Relaxed structures from a DFT study of the gas-phase ligand exchange MoO2I2 + Al(CH3)2Cl → MoO2ClI + Al(CH3)2I

They can include metastable forms and fragments. Learned potentials proposed many of the starting structures.

The reactants' complex (1 Al, 2 C, 1 Cl, 6 H, 2 I, 1 Mo and 2 O atoms, singlet), relaxed in ωB97X-D3(BJ):
15
pbc="F F F"
Mo -0.807 -2.024 -1.072
I -3.01 -1.301 -2.189
I -0.777 -3.768 0.817
O -0.265 -3.002 -2.28
O 0.413 -0.802 -0.974
Al 0.18 0.571 0.333
C -0.183 2.207 -0.651
H -0.551 3.004 0.017
H -0.954 2.049 -1.424
H 0.72 2.593 -1.153
C 1.535 0.269 1.694
H 1.339 0.872 2.596
H 2.544 0.535 1.336
H 1.56 -0.788 2.009
Cl -1.745 -0.414 0.941

An intermediate (1 Al, 2 C, 1 Cl, 6 H, 2 I, 1 Mo and 2 O atoms, singlet), relaxed in ωB97X-D3(BJ):
15
pbc="F F F"
Mo 2.73 -0.165 0.402
I 4.019 1.887 1.402
I 1.117 -1.182 -1.578
O 4.015 -0.86 -0.392
O 2.381 -1.152 1.679
Al -0.825 0.124 -0.295
C -1.359 -1.016 1.179
H -1.993 -0.468 1.897
H -0.488 -1.402 1.734
H -1.94 -1.884 0.824
C -1.937 1.009 -1.615
H -2.628 1.726 -1.139
H -2.555 0.281 -2.168
H -1.335 1.565 -2.352
Cl 0.799 1.538 0.422
